Relaxed surfaces of Be3SiNi4 (R-3m)

Miller indices refer to the conventional cell with roughly a = 3.7 Å, c = 18.4 Å. A slab's termination, or an adsorbate's site, needn't be the most stable one. Unless it was free, the lattice is the bulk crystal's, which may come from another functional.

A (11-20) slab (15 Be, 20 Ni and 5 Si atoms), relaxed in RPBE:
40
Lattice="6.5951 0 0 2.1984 6.2204 0 0 0 21.5953" pbc="T T F"
Si 4.397 3.11 6.819
Be 2.204 1.538 7.034
Ni 6.569 2.287 7.044
Ni 2.224 3.933 7.044
Be 6.589 4.683 7.034
Be 0 0 7.061
Ni 4.407 0.768 7.096
Ni 4.386 5.452 7.096
Si 1.099 3.11 8.843
Be 3.298 0 8.888
Ni 1.104 0.76 8.928
Be 5.505 1.522 8.892
Ni 3.317 2.318 8.929
Ni 5.477 3.903 8.929
Be 3.288 4.699 8.892
Ni 7.69 5.46 8.928
Be 0 0 10.798
Ni 4.408 0.755 10.798
Be 2.225 1.514 10.798
Ni 6.619 2.305 10.798
Si 4.397 3.11 10.798
Ni 2.175 3.916 10.798
Be 6.569 4.706 10.798
Ni 4.386 5.465 10.798
Be 3.298 0 12.708
Ni 1.104 0.76 12.667
Be 5.505 1.522 12.703
Ni 3.317 2.318 12.667
Ni 5.477 3.903 12.667
Be 3.288 4.699 12.703
Ni 7.69 5.46 12.667
Si 1.099 3.11 12.752
Be 0 0 14.534
Ni 4.407 0.768 14.499
Ni 4.386 5.452 14.499
Be 2.204 1.538 14.562
Ni 6.569 2.287 14.552
Ni 2.224 3.933 14.552
Be 6.589 4.683 14.562
Si 4.397 3.11 14.776

A (11-20) slab with Cl added as an adsorbate (15 Be, 1 Cl, 20 Ni and 5 Si atoms), relaxed in RPBE with the first 24 atoms held:
41
Lattice="6.5951 0 0 2.1984 6.2204 0 0 0 21.5953" pbc="T T F"
Si 4.397 3.11 5.569
Be 0 0 5.811
Ni 4.407 0.768 5.846
Be 2.204 1.538 5.784
Ni 6.569 2.287 5.794
Ni 2.224 3.933 5.794
Be 6.589 4.683 5.784
Ni 4.386 5.452 5.846
Be 3.298 0 7.638
Be 5.505 1.522 7.642
Si 1.099 3.11 7.593
Be 3.288 4.699 7.642
Ni 1.104 0.76 7.678
Ni 3.317 2.318 7.679
Ni 5.477 3.903 7.679
Ni 7.69 5.46 7.678
Be 0 0 9.548
Ni 4.408 0.755 9.548
Be 2.225 1.514 9.548
Ni 6.619 2.305 9.548
Si 4.397 3.11 9.548
Ni 2.175 3.916 9.548
Be 6.569 4.706 9.548
Ni 4.386 5.465 9.548
Ni 1.119 0.786 11.443
Ni 3.286 2.325 11.447
Ni 5.492 3.896 11.406
Ni 7.688 5.468 11.411
Be 5.497 6.22 11.438
Be 5.522 1.541 11.459
Si 7.695 3.119 11.474
Be 3.27 4.694 11.463
Be 6.563 0.03 13.229
Ni 4.386 0.802 13.228
Be 6.525 4.789 13.25
Ni 4.371 5.471 13.225
Ni 6.545 2.364 13.332
Ni 2.162 3.997 13.343
Si 4.39 3.162 13.427
Be 2.208 1.5 13.483
Cl 1.464 2.488 15.155

A (11-20) slab with Cl added as an adsorbate (15 Be, 1 Cl, 20 Ni and 5 Si atoms), relaxed in RPBE with the first 24 atoms held:
41
Lattice="6.5951 0 0 2.1984 6.2204 0 0 0 21.5953" pbc="T T F"
Si 4.397 3.11 5.569
Be 0 0 5.811
Ni 4.407 0.768 5.846
Be 2.204 1.538 5.784
Ni 6.569 2.287 5.794
Ni 2.224 3.933 5.794
Be 6.589 4.683 5.784
Ni 4.386 5.452 5.846
Be 3.298 0 7.638
Be 5.505 1.522 7.642
Si 1.099 3.11 7.593
Be 3.288 4.699 7.642
Ni 1.104 0.76 7.678
Ni 3.317 2.318 7.679
Ni 5.477 3.903 7.679
Ni 7.69 5.46 7.678
Be 0 0 9.548
Ni 4.408 0.755 9.548
Be 2.225 1.514 9.548
Ni 6.619 2.305 9.548
Si 4.397 3.11 9.548
Ni 2.175 3.916 9.548
Be 6.569 4.706 9.548
Ni 4.386 5.465 9.548
Be 3.298 0 11.441
Ni 3.321 2.315 11.397
Ni 5.472 3.905 11.397
Ni 1.085 0.752 11.466
Be 5.507 1.531 11.458
Si 1.099 3.11 11.488
Be 3.287 4.689 11.458
Ni 7.708 5.468 11.466
Ni 4.362 0.768 13.234
Ni 4.432 5.452 13.234
Be 2.235 1.569 13.291
Ni 6.59 2.328 13.304
Ni 2.203 3.892 13.304
Be 6.559 4.651 13.291
Be 0 0 13.479
Si 4.397 3.11 13.471
Cl 0 0 15.438

A (11-20) slab with OH added as an adsorbate (15 Be, 1 H, 20 Ni, 1 O and 5 Si atoms), relaxed in RPBE with the first 24 atoms held:
42
Lattice="6.5951 0 0 2.1984 6.2204 0 0 0 21.5953" pbc="T T F"
Si 4.397 3.11 5.569
Be 0 0 5.811
Ni 4.407 0.768 5.846
Be 2.204 1.538 5.784
Ni 6.569 2.287 5.794
Ni 2.224 3.933 5.794
Be 6.589 4.683 5.784
Ni 4.386 5.452 5.846
Be 3.298 0 7.638
Be 5.505 1.522 7.642
Si 1.099 3.11 7.593
Be 3.288 4.699 7.642
Ni 1.104 0.76 7.678
Ni 3.317 2.318 7.679
Ni 5.477 3.903 7.679
Ni 7.69 5.46 7.678
Be 0 0 9.548
Ni 4.408 0.755 9.548
Be 2.225 1.514 9.548
Ni 6.619 2.305 9.548
Si 4.397 3.11 9.548
Ni 2.175 3.916 9.548
Be 6.569 4.706 9.548
Ni 4.386 5.465 9.548
Be 3.295 0.007 11.431
Ni 1.068 0.753 11.433
Be 5.499 1.521 11.438
Ni 3.33 2.301 11.43
Ni 5.495 3.932 11.427
Be 3.275 4.688 11.426
Ni 7.688 5.46 11.421
Si 1.107 3.119 11.476
Ni 4.341 5.481 13.211
Ni 4.319 0.872 13.254
Be 2.138 1.533 13.318
Ni 6.573 2.304 13.269
Ni 2.281 3.841 13.279
Be 8.742 6.207 13.428
Si 4.456 3.18 13.539
Be 6.557 4.685 13.457
O 7.539 5.589 14.479
H 7.492 5.658 15.449

A (11-20) slab with OH added as an adsorbate (15 Be, 1 H, 20 Ni, 1 O and 5 Si atoms), relaxed in RPBE with the first 24 atoms held:
42
Lattice="6.5951 0 0 2.1984 6.2204 0 0 0 21.5953" pbc="T T F"
Si 4.397 3.11 5.569
Be 0 0 5.811
Ni 4.407 0.768 5.846
Be 2.204 1.538 5.784
Ni 6.569 2.287 5.794
Ni 2.224 3.933 5.794
Be 6.589 4.683 5.784
Ni 4.386 5.452 5.846
Be 3.298 0 7.638
Be 5.505 1.522 7.642
Si 1.099 3.11 7.593
Be 3.288 4.699 7.642
Ni 1.104 0.76 7.678
Ni 3.317 2.318 7.679
Ni 5.477 3.903 7.679
Ni 7.69 5.46 7.678
Be 0 0 9.548
Ni 4.408 0.755 9.548
Be 2.225 1.514 9.548
Ni 6.619 2.305 9.548
Si 4.397 3.11 9.548
Ni 2.175 3.916 9.548
Be 6.569 4.706 9.548
Ni 4.386 5.465 9.548
Ni 1.127 0.79 11.444
Ni 5.49 3.89 11.405
Be 3.275 4.706 11.441
Ni 7.688 5.472 11.405
Be 5.501 6.216 11.431
Be 5.518 1.536 11.452
Ni 3.281 2.324 11.46
Si 7.693 3.124 11.477
Be 6.56 0.019 13.225
Ni 4.389 0.793 13.231
Be 6.533 4.787 13.24
Ni 4.38 5.454 13.214
Ni 6.517 2.342 13.322
Ni 2.206 4.033 13.312
Si 4.407 3.158 13.454
Be 2.215 1.435 13.573
O 1.55 2.345 14.662
H 1.448 2.175 15.608

A (11-20) slab with OH added as an adsorbate (15 Be, 1 H, 20 Ni, 1 O and 5 Si atoms), relaxed in RPBE with the first 24 atoms held:
42
Lattice="6.5951 0 0 2.1984 6.2204 0 0 0 21.5953" pbc="T T F"
Si 4.397 3.11 5.569
Be 0 0 5.811
Ni 4.407 0.768 5.846
Be 2.204 1.538 5.784
Ni 6.569 2.287 5.794
Ni 2.224 3.933 5.794
Be 6.589 4.683 5.784
Ni 4.386 5.452 5.846
Be 3.298 0 7.638
Be 5.505 1.522 7.642
Si 1.099 3.11 7.593
Be 3.288 4.699 7.642
Ni 1.104 0.76 7.678
Ni 3.317 2.318 7.679
Ni 5.477 3.903 7.679
Ni 7.69 5.46 7.678
Be 0 0 9.548
Ni 4.408 0.755 9.548
Be 2.225 1.514 9.548
Ni 6.619 2.305 9.548
Si 4.397 3.11 9.548
Ni 2.175 3.916 9.548
Be 6.569 4.706 9.548
Ni 4.386 5.465 9.548
Ni 1.107 0.762 11.41
Be 5.514 1.505 11.425
Ni 3.317 2.317 11.418
Ni 5.479 3.9 11.418
Be 3.283 4.712 11.423
Ni 7.688 5.457 11.41
Be 5.498 6.22 11.441
Si 1.1 3.108 11.498
Ni 4.398 0.819 13.23
Ni 4.403 5.394 13.226
Be 2.164 1.504 13.316
Ni 6.507 2.303 13.271
Ni 2.295 3.909 13.267
Be 6.637 4.707 13.315
Be 2.203 6.215 13.28
Si 4.403 3.101 14.064
O 4.431 3.064 15.753
H 3.934 3.781 16.182
